Relaxed structures from a DFT study of these cases:
- atomic H on the Al/Rh-terminated RhAl(110) surface; 1.3 H atoms/nm²
- subsurface interstitial H under the Al/Rh-terminated RhAl(110) surface; 1.3 H atoms/nm²
- inward diffusion of H at the Al/Rh-terminated RhAl(110) surface; 1.3 H atoms/nm²
- outward diffusion of H at the Al/Rh-terminated RhAl(110) surface; 1.3 H atoms/nm²
- the transition state for diffusion of H into the Al/Rh-terminated RhAl(110) surface; 1.3 H atoms/nm²

They can include metastable forms, forms that only their symmetry keeps from distorting, and reference structures, such as a clean host or a free molecule. Many lattices were held, and may come from another functional. Learned potentials proposed many of the starting structures, and made any amorphous part.

A slab (36 Al, 1 H and 36 Rh atoms), relaxed in rev-vdW-DF2 with the first 24 atoms held:
73
Lattice="8.9631 0 0 -2.9877 8.4505 0 0 0 24.1" pbc="T T F"
Rh 4.482 0 5.5
Al 1.992 0.704 5.5
Rh -0.498 1.408 5.5
Al 5.975 2.113 5.5
Rh 3.486 2.817 5.5
Al 0.996 3.521 5.5
Rh -1.494 4.225 5.5
Al 4.979 4.929 5.5
Rh 2.49 5.634 5.5
Al 0 6.338 5.5
Rh -2.49 7.042 5.5
Al 3.984 7.746 5.5
Al 0 0 7.613
Rh 6.473 0.704 7.613
Al 3.984 1.408 7.613
Rh 1.494 2.113 7.613
Al -0.996 2.817 7.613
Rh 5.477 3.521 7.613
Al 2.988 4.225 7.613
Rh 0.498 4.929 7.613
Al -1.992 5.634 7.613
Rh 4.482 6.338 7.613
Al 1.992 7.042 7.613
Rh -0.498 7.746 7.613
Rh 4.481 0 9.72
Al 1.992 0.704 9.713
Rh -0.497 1.409 9.72
Al 5.975 2.112 9.713
Rh 3.485 2.816 9.719
Al 0.996 3.521 9.713
Rh -1.494 4.225 9.72
Al 4.979 4.929 9.712
Rh 2.49 5.634 9.719
Al 0 6.338 9.713
Rh -2.489 7.042 9.719
Al 3.984 7.747 9.713
Al 8.962 0 11.84
Rh 6.473 0.704 11.819
Al 3.984 1.408 11.84
Rh 1.493 2.112 11.821
Al 7.965 2.815 11.841
Rh 5.475 3.52 11.816
Al 2.987 4.225 11.838
Rh 0.498 4.929 11.819
Al -1.992 5.634 11.838
Rh 4.482 6.338 11.815
Al 1.994 7.043 11.84
Rh -0.496 7.747 11.82
Rh 4.489 0.004 13.903
Rh 8.459 1.405 13.902
Rh 3.486 2.815 13.901
Rh 7.46 4.226 13.898
Rh 2.498 5.637 13.896
Rh 6.471 7.039 13.901
Al 1.991 0.702 13.967
Al 5.976 2.116 13.974
Al 0.99 3.52 13.967
Al 4.976 4.928 13.961
Al 0.008 6.34 13.964
Al 3.986 7.744 13.973
Rh 6.476 0.705 15.969
Rh 1.48 2.104 15.961
Rh 5.441 3.555 15.998
Rh 0.493 4.93 15.954
Rh 4.477 6.29 15.998
Rh -0.489 7.75 15.958
Al 2.94 4.207 16.141
Al -1.942 5.654 16.136
Al 3.976 1.416 16.16
Al 7.96 2.833 16.152
Al 1.99 7.032 16.16
Al 5.98 8.432 16.151
H 5.356 5.064 17.062

A slab (36 Al, 1 H and 36 Rh atoms), relaxed in rev-vdW-DF2 with the first 24 atoms held:
73
Lattice="8.9631 0 0 -2.9877 8.4505 0 0 0 24.1" pbc="T T F"
Rh 4.482 0 5.5
Al 1.992 0.704 5.5
Rh -0.498 1.408 5.5
Al 5.975 2.113 5.5
Rh 3.486 2.817 5.5
Al 0.996 3.521 5.5
Rh -1.494 4.225 5.5
Al 4.979 4.929 5.5
Rh 2.49 5.634 5.5
Al 0 6.338 5.5
Rh -2.49 7.042 5.5
Al 3.984 7.746 5.5
Al 0 0 7.613
Rh 6.473 0.704 7.613
Al 3.984 1.408 7.613
Rh 1.494 2.113 7.613
Al -0.996 2.817 7.613
Rh 5.477 3.521 7.613
Al 2.988 4.225 7.613
Rh 0.498 4.929 7.613
Al -1.992 5.634 7.613
Rh 4.482 6.338 7.613
Al 1.992 7.042 7.613
Rh -0.498 7.746 7.613
Rh 4.481 0 9.72
Al 1.992 0.704 9.714
Rh -0.497 1.408 9.721
Al 5.975 2.112 9.713
Rh 3.485 2.816 9.719
Al 0.997 3.521 9.713
Rh -1.494 4.225 9.719
Al 4.979 4.93 9.712
Rh 2.49 5.634 9.718
Al 0.001 6.339 9.713
Rh -2.489 7.043 9.718
Al 3.983 7.746 9.712
Rh 6.469 0.703 11.82
Al 3.983 1.409 11.844
Rh 1.496 2.112 11.825
Al -0.996 2.816 11.836
Rh 5.476 3.52 11.814
Al 2.99 4.224 11.84
Rh 0.501 4.93 11.815
Al -1.992 5.635 11.835
Rh 4.483 6.339 11.814
Al 1.992 7.042 11.843
Rh -0.497 7.747 11.821
Al -2.988 8.449 11.842
Rh 8.459 1.408 13.895
Rh 3.503 2.822 13.908
Rh 7.464 4.223 13.887
Rh 2.501 5.637 13.895
Rh -2.488 7.04 13.899
Rh 1.49 8.449 13.908
Al 1.991 0.707 13.976
Al 5.978 2.106 13.97
Al 0.999 3.522 13.964
Al 4.98 4.94 13.965
Al 0.002 6.334 13.965
Al 3.985 7.747 13.972
Rh 0.494 4.924 15.946
Rh 6.468 0.707 15.966
Rh 1.475 2.117 15.961
Rh 5.437 3.524 16
Rh 4.482 6.34 15.963
Rh -0.504 7.734 15.967
Al 0.003 0.002 16.134
Al 7.951 2.835 16.139
Al 1.982 7.032 16.146
Al 3.962 1.412 16.171
Al 2.974 4.22 16.17
Al 6.976 5.604 16.151
H 6.13 3.887 17.439

A slab (36 Al, 1 H and 36 Rh atoms), relaxed in rev-vdW-DF2 with the first 24 atoms held:
73
Lattice="8.9631 0 0 -2.9877 8.4505 0 0 0 24.1" pbc="T T F"
Rh 4.482 0 5.5
Al 1.992 0.704 5.5
Rh -0.498 1.408 5.5
Al 5.975 2.113 5.5
Rh 3.486 2.817 5.5
Al 0.996 3.521 5.5
Rh -1.494 4.225 5.5
Al 4.979 4.929 5.5
Rh 2.49 5.634 5.5
Al 0 6.338 5.5
Rh -2.49 7.042 5.5
Al 3.984 7.746 5.5
Al 0 0 7.613
Rh 6.473 0.704 7.613
Al 3.984 1.408 7.613
Rh 1.494 2.113 7.613
Al -0.996 2.817 7.613
Rh 5.477 3.521 7.613
Al 2.988 4.225 7.613
Rh 0.498 4.929 7.613
Al -1.992 5.634 7.613
Rh 4.482 6.338 7.613
Al 1.992 7.042 7.613
Rh -0.498 7.746 7.613
Rh 4.481 0 9.717
Al 1.99 0.704 9.715
Rh -0.498 1.408 9.722
Al 5.977 2.113 9.715
Rh 3.486 2.817 9.717
Al 0.994 3.52 9.715
Rh -1.494 4.225 9.721
Al 4.982 4.93 9.715
Rh 2.49 5.634 9.714
Al -0.002 6.337 9.715
Rh -2.489 7.042 9.722
Al 3.986 7.747 9.715
Al 0 0.001 11.845
Rh 6.471 0.704 11.825
Al 3.984 1.409 11.824
Rh 1.497 2.112 11.825
Al -0.995 2.816 11.845
Rh 5.479 3.52 11.824
Al 2.984 4.238 11.819
Rh 0.494 4.928 11.823
Al -1.992 5.634 11.846
Rh 4.485 6.34 11.823
Al 1.996 7.03 11.819
Rh -0.499 7.748 11.824
Rh -0.497 1.408 13.906
Rh 3.469 2.872 13.89
Rh -1.492 4.228 13.906
Rh 2.49 5.634 13.895
Rh 6.472 7.04 13.907
Rh 1.509 8.395 13.89
Al 1.965 0.695 13.987
Al 6.005 2.122 13.986
Al 0.986 3.521 13.992
Al 4.988 4.936 13.99
Al -0.008 6.331 13.991
Al 3.993 7.747 13.992
H 4.001 1.415 14.553
Rh 6.459 0.713 15.983
Rh 1.508 2.104 15.984
Rh 5.478 3.507 15.984
Rh 0.502 4.93 15.977
Rh 4.478 6.337 15.977
Rh -0.498 7.76 15.985
Al 8.956 0.01 16.183
Al -0.988 2.807 16.184
Al 2.991 4.218 16.189
Al -1.992 5.633 16.17
Al 1.988 7.049 16.189
Al 3.982 1.408 16.552

A slab (36 Al, 1 H and 36 Rh atoms), relaxed in rev-vdW-DF2 with the first 24 atoms held:
73
Lattice="8.9631 0 0 -2.9877 8.4505 0 0 0 24.1" pbc="T T F"
Rh 4.482 0 5.5
Al 1.992 0.704 5.5
Rh -0.498 1.408 5.5
Al 5.975 2.113 5.5
Rh 3.486 2.817 5.5
Al 0.996 3.521 5.5
Rh -1.494 4.225 5.5
Al 4.979 4.929 5.5
Rh 2.49 5.634 5.5
Al 0 6.338 5.5
Rh -2.49 7.042 5.5
Al 3.984 7.746 5.5
Al 0 0 7.613
Rh 6.473 0.704 7.613
Al 3.984 1.408 7.613
Rh 1.494 2.113 7.613
Al -0.996 2.817 7.613
Rh 5.477 3.521 7.613
Al 2.988 4.225 7.613
Rh 0.498 4.929 7.613
Al -1.992 5.634 7.613
Rh 4.482 6.338 7.613
Al 1.992 7.042 7.613
Rh -0.498 7.746 7.613
Rh 4.487 0.002 9.722
Al 1.998 0.689 9.695
Rh -0.493 1.413 9.732
Al 5.976 2.114 9.713
Rh 3.48 2.817 9.732
Al 0.996 3.521 9.692
Rh -1.488 4.225 9.732
Al 4.979 4.928 9.713
Rh 2.486 5.63 9.732
Al -0.005 6.354 9.695
Rh 6.469 7.041 9.722
Al 3.984 7.747 9.714
Rh 6.477 0.702 11.829
Rh 1.53 2.012 11.819
Rh 5.478 3.522 11.83
Rh 0.462 5.031 11.82
Rh 4.48 6.341 11.829
Rh -0.497 7.747 11.828
Al 4.008 1.4 11.855
Al 7.932 2.805 11.851
Al 3.026 4.24 11.85
Al 6.948 5.644 11.855
Al 2.003 7.064 11.855
Al 5.965 8.43 11.855
H 1.011 3.527 12.194
Rh 4.484 0.002 13.92
Rh -0.484 1.414 13.907
Rh 3.474 2.813 13.908
Rh -1.481 4.231 13.908
Rh 2.478 5.63 13.907
Rh 6.472 7.042 13.92
Al 1.996 0.695 14.019
Al 5.98 2.116 13.991
Al 4.976 4.928 13.991
Al -0.003 6.349 14.019
Al 3.984 7.747 13.992
Al 0.996 3.522 14.123
Rh 6.479 0.709 15.978
Rh 1.502 2.092 16.028
Rh 5.478 3.522 15.975
Rh 0.492 4.952 16.028
Rh 4.477 6.335 15.978
Rh -0.497 7.747 16.003
Al 3.994 1.409 16.192
Al 7.964 2.821 16.197
Al 2.993 4.225 16.197
Al 6.963 5.636 16.192
Al 1.998 7.053 16.191
Al 5.971 8.442 16.191

A slab (36 Al, 1 H and 36 Rh atoms), relaxed in rev-vdW-DF2 with the first 24 atoms held:
73
Lattice="8.9631 0 0 -2.9877 8.4505 0 0 0 24.1" pbc="T T F"
Rh 4.482 0 5.5
Al 1.992 0.704 5.5
Rh -0.498 1.408 5.5
Al 5.975 2.113 5.5
Rh 3.486 2.817 5.5
Al 0.996 3.521 5.5
Rh -1.494 4.225 5.5
Al 4.979 4.929 5.5
Rh 2.49 5.634 5.5
Al 0 6.338 5.5
Rh -2.49 7.042 5.5
Al 3.984 7.746 5.5
Al 0 0 7.613
Rh 6.473 0.704 7.613
Al 3.984 1.408 7.613
Rh 1.494 2.113 7.613
Al -0.996 2.817 7.613
Rh 5.477 3.521 7.613
Al 2.988 4.225 7.613
Rh 0.498 4.929 7.613
Al -1.992 5.634 7.613
Rh 4.482 6.338 7.613
Al 1.992 7.042 7.613
Rh -0.498 7.746 7.613
Rh 4.482 0.004 9.723
Al 1.993 0.705 9.72
Rh -0.496 1.405 9.724
Al 5.977 2.113 9.715
Rh 3.489 2.814 9.723
Al 1.002 3.506 9.694
Rh 7.462 4.223 9.71
Al 4.979 4.931 9.716
Rh 2.489 5.634 9.73
Al -0.005 6.353 9.695
Rh 6.471 7.045 9.726
Al 3.983 7.745 9.716
Rh 0.444 4.91 11.744
Rh 6.475 0.707 11.828
Rh 1.495 2.122 11.832
Al 7.96 2.799 11.846
Rh 5.483 3.519 11.828
Al 3.013 4.215 11.841
Al 6.952 5.642 11.848
Rh 4.474 6.339 11.833
Al 2.002 7.065 11.841
Rh -0.492 7.74 11.833
Al 0.004 0.002 11.85
Al 3.983 1.408 11.857
H 1.222 5.203 13.176
Rh -0.496 1.404 13.914
Rh 3.49 2.826 13.916
Rh -1.471 4.23 13.895
Rh -2.494 7.052 13.913
Rh 1.501 8.446 13.918
Al 2 0.709 14.003
Al 5.983 2.118 13.989
Al 0.996 3.446 14.041
Al 5.019 4.924 13.994
Rh 2.568 5.66 13.984
Al -0.055 6.399 14.045
Al 3.999 7.771 13.999
Rh 6.476 0.714 15.987
Rh 1.505 2.102 16.017
Rh 5.492 3.524 15.981
Rh 0.516 4.936 15.983
Rh 4.501 6.341 15.994
Rh -0.498 7.766 16.018
Al 8.961 0.002 16.194
Al 3.996 1.417 16.197
Al -0.986 2.825 16.19
Al 3.006 4.213 16.224
Al -1.979 5.634 16.192
Al 1.997 7.061 16.222

A slab (36 Al, 1 H and 36 Rh atoms), relaxed in rev-vdW-DF2 with the first 24 atoms held:
73
Lattice="8.9631 0 0 -2.9877 8.4505 0 0 0 24.1" pbc="T T F"
Rh 4.482 0 5.5
Al 1.992 0.704 5.5
Rh -0.498 1.408 5.5
Al 5.975 2.113 5.5
Rh 3.486 2.817 5.5
Al 0.996 3.521 5.5
Rh -1.494 4.225 5.5
Al 4.979 4.929 5.5
Rh 2.49 5.634 5.5
Al 0 6.338 5.5
Rh -2.49 7.042 5.5
Al 3.984 7.746 5.5
Al 0 0 7.613
Rh 6.473 0.704 7.613
Al 3.984 1.408 7.613
Rh 1.494 2.113 7.613
Al -0.996 2.817 7.613
Rh 5.477 3.521 7.613
Al 2.988 4.225 7.613
Rh 0.498 4.929 7.613
Al -1.992 5.634 7.613
Rh 4.482 6.338 7.613
Al 1.992 7.042 7.613
Rh -0.498 7.746 7.613
Rh 4.482 0 9.72
Al 1.993 0.704 9.713
Rh 8.463 1.409 9.719
Al 5.974 2.113 9.715
Rh 3.486 2.817 9.719
Al 0.997 3.521 9.712
Rh -1.493 4.224 9.718
Al 4.979 4.93 9.714
Rh 2.49 5.634 9.721
Al 0.001 6.339 9.713
Rh -2.489 7.043 9.717
Al 3.983 7.746 9.714
Al -0.003 0.009 11.831
Rh 6.469 0.703 11.823
Al 3.982 1.408 11.844
Rh 1.493 2.114 11.816
Al 7.965 2.817 11.846
Rh 5.477 3.52 11.818
Al 2.991 4.227 11.842
Rh 0.499 4.929 11.818
Al -1.988 5.625 11.831
Rh 4.486 6.34 11.82
Al 1.993 7.043 11.844
Rh -0.497 7.746 11.818
Rh 8.462 1.408 13.9
Rh 3.483 2.819 13.897
Rh 7.463 4.225 13.9
Rh 2.5 5.636 13.9
Rh 6.46 7.038 13.863
Rh 1.481 8.445 13.906
Al 1.987 0.718 13.97
Al 5.969 2.11 13.967
Al 0.995 3.523 13.967
Al 4.98 4.927 13.985
Al 0.008 6.324 13.968
Al 3.98 7.751 13.986
H -2.073 7.193 15.572
Rh 6.444 0.707 15.969
Rh 1.494 2.125 15.968
Rh 5.457 3.5 15.968
Rh 0.508 4.926 15.965
Rh 4.509 6.352 15.979
Rh -0.505 7.738 15.971
Al 3.962 1.405 16.173
Al 7.961 2.817 16.155
Al 2.999 4.248 16.169
Al 2.006 7.028 16.174
Al 8.871 0.168 16.326
Al 7.001 5.449 16.326

A slab (36 Al, 1 H and 36 Rh atoms), relaxed in rev-vdW-DF2 with the first 24 atoms held:
73
Lattice="8.9631 0 0 -2.9877 8.4505 0 0 0 24.1" pbc="T T F"
Rh 4.482 0 5.5
Al 1.992 0.704 5.5
Rh -0.498 1.408 5.5
Al 5.975 2.113 5.5
Rh 3.486 2.817 5.5
Al 0.996 3.521 5.5
Rh -1.494 4.225 5.5
Al 4.979 4.929 5.5
Rh 2.49 5.634 5.5
Al 0 6.338 5.5
Rh -2.49 7.042 5.5
Al 3.984 7.746 5.5
Al 0 0 7.613
Rh 6.473 0.704 7.613
Al 3.984 1.408 7.613
Rh 1.494 2.113 7.613
Al -0.996 2.817 7.613
Rh 5.477 3.521 7.613
Al 2.988 4.225 7.613
Rh 0.498 4.929 7.613
Al -1.992 5.634 7.613
Rh 4.482 6.338 7.613
Al 1.992 7.042 7.613
Rh -0.498 7.746 7.613
Al 1.993 0.704 9.712
Rh -0.496 1.409 9.717
Al 5.974 2.113 9.714
Rh 3.485 2.817 9.72
Al 0.996 3.522 9.713
Rh 7.467 4.229 9.718
Al 4.978 4.929 9.715
Rh 2.49 5.633 9.72
Al 0.001 6.336 9.711
Rh -2.49 7.04 9.719
Al 3.983 7.747 9.714
Rh 1.494 8.449 9.719
Rh 6.472 0.707 11.814
Al 3.989 1.409 11.841
Rh 1.494 2.111 11.821
Al -1 2.833 11.822
Rh 5.473 3.523 11.824
Al 2.985 4.224 11.846
Rh 0.497 4.931 11.82
Rh 4.477 6.336 11.821
Al 1.995 7.041 11.844
Rh -0.494 7.742 11.814
Al 5.977 8.442 11.829
Al 6.967 5.637 11.854
Al 2.054 0.683 13.939
Rh 8.422 1.408 13.85
Rh 3.477 2.813 13.907
Rh 7.468 4.225 13.903
Rh 2.484 5.628 13.905
Rh 6.467 7.047 13.899
Rh 1.507 8.442 13.903
Al 5.961 2.111 13.986
Al 0.992 3.526 13.977
Al 4.978 4.93 13.98
Al -0.004 6.337 13.986
Al 3.987 7.733 13.993
H 0.545 1.038 15.11
Rh 6.487 0.692 15.981
Rh 1.496 2.094 15.999
Rh 5.472 3.516 15.97
Rh 0.49 4.915 15.975
Rh 4.464 6.321 15.983
Rh -0.503 7.752 15.984
Al 3.996 1.4 16.186
Al 7.943 2.822 16.205
Al 2.986 4.222 16.176
Al 6.965 5.634 16.156
Al 1.985 7.043 16.17
Al 5.922 8.322 16.512
